Relaxed structures: P4/nmm SrHBr(001) on C2/c Li3TaO4(001)

2 cells of SrHBr(001) on 1 of Li3TaO4(001), with [1-10] along [1-10]; the film is strained by +0.4% and +0.1% in the plane and −0.1% along its normal. The learned potential PET-MAD placed the film on the substrate, for up to three pairs of terminations. DFT then relaxed up to 6 Å on each side of the interface, with the rest of the substrate held and the rest of the film rigid, and the same atoms of each slab alone.

The interface (12 Br, 12 H, 30 Li, 40 O, 12 Sr and 10 Ta atoms), relaxed in r2SCAN+rVV10:
116
Lattice="5.9714 0 0 -0.0198 5.9714 0 0 0 56" pbc="T T F"
O 5.022 3.635 7.322
O 2.512 0.967 7.366
Li 0.892 2.075 7.527
Li 0.328 5.115 7.603
Li 3.65 5.215 7.574
O 5.27 0.812 7.731
Ta 3.943 2.138 7.796
O 2.321 3.66 7.809
Li 2.145 0.743 9.648
Li 5.519 0.715 9.747
O 3.717 2.321 9.678
Ta 2.016 3.764 9.706
O 0.756 5.145 9.665
O 0.841 2.291 9.801
O 3.627 5.139 9.838
Li 5.196 3.753 9.892
O 5.167 0.674 11.744
Li 3.7 2.259 11.744
O 2.339 3.819 11.704
Li 0.757 1.998 11.79
Ta 3.711 5.429 11.8
O 2.316 0.697 11.86
O 5.144 3.833 11.899
Li 0.726 5.319 11.909
O 0.669 2.297 13.806
Li 2.236 3.648 13.773
O 3.798 5.127 13.764
Li 2.231 1.005 13.861
O 3.792 2.3 13.91
Ta 5.217 3.532 13.854
Li 5.233 0.734 13.957
O 0.639 5.145 13.952
O 5.298 3.829 15.82
Li 3.733 5.22 15.815
O 2.183 0.684 15.862
Li 3.472 2.25 15.911
Ta 0.935 5.227 15.918
O 5.327 0.669 16.008
Li 0.829 2.236 15.999
O 2.175 3.807 15.966
O 3.781 2.169 17.922
Li 5.127 3.74 17.889
O 0.63 5.307 17.879
Ta 5.021 0.749 17.969
Li 2.484 3.726 17.977
O 3.774 5.292 18.025
Li 2.223 0.756 18.072
O 0.658 2.147 18.068
O 5.318 0.831 19.935
Li 0.723 5.242 19.93
Ta 0.74 2.444 20.034
O 2.164 3.676 19.978
Li 3.725 4.971 20.026
O 2.158 0.849 20.124
Li 3.72 2.328 20.114
O 5.287 3.679 20.081
Li 5.23 0.653 22.004
O 0.809 2.148 21.992
O 3.641 5.27 22.047
Ta 2.239 0.549 22.09
Li 2.266 3.714 22.135
Li 5.219 3.936 22.101
O 0.802 5.28 22.147
O 3.615 2.158 22.215
O 2.289 0.853 24.027
Li 0.745 2.26 23.982
Li 3.854 5.146 24.027
O 5.149 3.625 24.099
O 5.169 0.78 24.249
Ta 3.919 2.199 24.23
Li 0.545 5.227 24.208
O 2.352 3.69 24.401
O 3.565 2.138 26.119
Li 5.656 0.762 26.197
O 0.902 5.261 26.164
Ta 1.961 3.735 26.33
Li 2.177 0.805 26.628
O 0.762 2.323 26.706
Li 4.852 3.331 27.068
O 3.238 4.399 27.506
Br 3.288 1.41 29.185
Br 0.234 4.433 29.225
Sr 3.239 4.425 30.194
Sr 0.281 1.441 30.44
H 1.772 2.935 31.666
H 4.739 2.929 31.669
H 1.756 5.907 31.665
H 4.734 5.91 31.675
Sr 3.263 1.434 33.014
Sr 0.262 4.421 33.013
Br 0.276 1.434 34.163
Br 3.252 4.42 34.163
Br 3.262 1.434 36.356
Br 0.266 4.42 36.356
Sr 0.276 1.434 37.517
Sr 3.252 4.42 37.517
H 1.764 2.927 38.877
H 4.75 2.927 38.877
H 1.754 5.912 38.877
H 4.74 5.912 38.877
Sr 3.262 1.434 40.237
Sr 0.266 4.42 40.237
Br 0.276 1.434 41.398
Br 3.252 4.42 41.398
Br 3.262 1.434 43.591
Br 0.266 4.42 43.591
Sr 0.269 1.435 44.763
Sr 3.244 4.421 44.763
H 1.762 2.931 46.111
H 4.743 2.926 46.11
H 1.747 5.912 46.11
H 4.738 5.917 46.111
Sr 3.261 1.437 47.443
Sr 0.265 4.423 47.443
Br 0.275 1.439 48.717
Br 3.251 4.424 48.717

The strained slab of P4/nmm SrHBr(001) alone (12 Br, 12 H and 12 Sr atoms), relaxed in r2SCAN+rVV10:
36
Lattice="5.9714 0 0 -0.0198 5.9714 0 0 0 33.6" pbc="T T F"
Br 3.268 1.427 6.964
Br 0.27 4.413 6.965
Sr 0.282 1.431 8.232
Sr 3.26 4.417 8.237
H 1.768 2.919 9.567
H 4.754 2.919 9.572
H 1.757 5.907 9.568
H 4.748 5.906 9.572
Sr 3.265 1.429 10.91
Sr 0.273 4.413 10.914
Br 0.283 1.425 12.083
Br 3.259 4.41 12.083
Br 3.269 1.425 14.276
Br 0.273 4.41 14.276
Sr 0.283 1.425 15.437
Sr 3.259 4.41 15.437
H 1.771 2.918 16.797
H 4.756 2.918 16.797
H 1.761 5.903 16.797
H 4.747 5.903 16.797
Sr 3.269 1.425 18.156
Sr 0.273 4.41 18.156
Br 0.283 1.425 19.317
Br 3.259 4.41 19.317
Br 3.269 1.425 21.511
Br 0.273 4.41 21.511
Sr 0.275 1.426 22.683
Sr 3.251 4.412 22.683
H 1.769 2.922 24.03
H 4.749 2.917 24.03
H 1.754 5.902 24.03
H 4.745 5.907 24.03
Sr 3.267 1.428 25.363
Sr 0.272 4.414 25.363
Br 0.282 1.429 26.636
Br 3.258 4.415 26.636

The interface (12 Br, 12 H, 30 Li, 40 O, 12 Sr and 10 Ta atoms), relaxed in r2SCAN+rVV10:
116
Lattice="5.9714 0 0 -0.0198 5.9714 0 0 0 56" pbc="T T F"
O 3.631 5.465 7.314
O 0.967 1.978 7.389
Li 5.227 0.831 7.519
Li 2.076 3.593 7.609
Li 5.08 4.143 7.619
Ta 2.146 0.547 7.809
O 3.642 2.212 7.829
O 0.797 5.197 7.752
Li 0.748 2.277 9.641
O 2.333 0.769 9.693
Ta 3.948 2.307 9.725
O 5.16 3.726 9.688
O 5.179 0.869 9.809
Li 0.451 5.229 9.763
O 2.318 3.642 9.857
Li 3.829 5.284 9.935
O 3.622 2.334 11.721
Li 2.15 0.758 11.762
Li 5.468 0.767 11.813
Ta 2.029 3.725 11.818
O 0.794 5.15 11.766
O 0.797 2.309 11.883
Li 5.204 3.742 11.931
O 3.643 5.137 11.922
O 5.162 0.693 13.826
Li 3.721 2.259 13.779
O 2.324 3.819 13.783
O 2.313 0.696 13.929
Li 0.752 1.988 13.874
Ta 3.718 5.433 13.882
O 5.136 3.837 13.972
Li 0.727 5.316 13.962
O 3.798 5.127 15.843
Li 2.231 1.005 15.941
O 0.669 2.297 15.886
Ta 5.217 3.532 15.933
Li 2.236 3.648 15.853
Li 5.233 0.734 16.036
O 3.792 2.3 15.989
O 0.639 5.145 16.032
O 2.183 0.684 17.941
O 5.298 3.829 17.899
Li 3.733 5.22 17.894
Li 3.472 2.25 17.99
O 2.175 3.807 18.045
Ta 0.935 5.227 17.998
O 5.327 0.669 18.087
Li 0.829 2.236 18.078
Ta 5.021 0.749 20.048
O 3.781 2.169 20.001
Li 5.127 3.74 19.968
O 0.63 5.307 19.958
O 0.658 2.147 20.147
Li 2.484 3.726 20.056
O 3.774 5.292 20.104
Li 2.223 0.756 20.151
O 5.307 0.829 22.012
Li 0.732 5.248 22.029
Li 3.713 2.324 22.148
Ta 0.743 2.447 22.117
O 2.167 3.685 22.072
Li 3.718 5.002 22.122
O 2.159 0.875 22.234
O 5.281 3.674 22.166
Li 5.165 0.655 23.958
O 0.802 2.151 24.057
Li 2.253 3.753 24.131
O 3.61 5.303 24.12
Ta 2.201 0.561 24.241
Li 5.196 3.958 24.223
O 0.775 5.272 24.26
O 3.678 2.138 24.412
O 2.14 0.907 26.133
O 5.25 3.583 26.179
Li 0.742 4.834 26.223
Ta 3.736 2.51 26.342
Li 0.797 2.311 26.578
O 2.311 3.717 26.658
Li 3.34 5.581 27.039
O 4.4 1.23 27.515
Br 1.389 1.205 29.189
Br 4.384 4.235 29.224
Sr 4.399 1.234 30.195
Sr 1.402 4.205 30.451
H 2.902 2.711 31.674
H 5.871 2.714 31.672
H 2.89 5.713 31.675
H 5.866 5.705 31.679
Sr 1.407 1.224 33.018
Sr 4.382 4.213 33.022
Br 4.393 1.224 34.17
Br 1.397 4.21 34.17
Br 1.407 1.224 36.363
Br 4.383 4.21 36.363
Sr 4.393 1.224 37.524
Sr 1.397 4.21 37.524
H 2.895 2.717 38.884
H 5.88 2.717 38.884
H 2.885 5.703 38.884
H 5.871 5.703 38.884
Sr 1.407 1.224 40.243
Sr 4.383 4.21 40.243
Br 4.393 1.224 41.404
Br 1.397 4.21 41.404
Br 1.407 1.224 43.598
Br 4.383 4.21 43.598
Sr 4.385 1.225 44.77
Sr 1.389 4.211 44.77
H 2.888 2.716 46.117
H 5.879 2.721 46.117
H 2.883 5.707 46.117
H 5.863 5.702 46.117
Sr 1.406 1.227 47.45
Sr 4.382 4.213 47.45
Br 4.392 1.229 48.723
Br 1.396 4.215 48.723
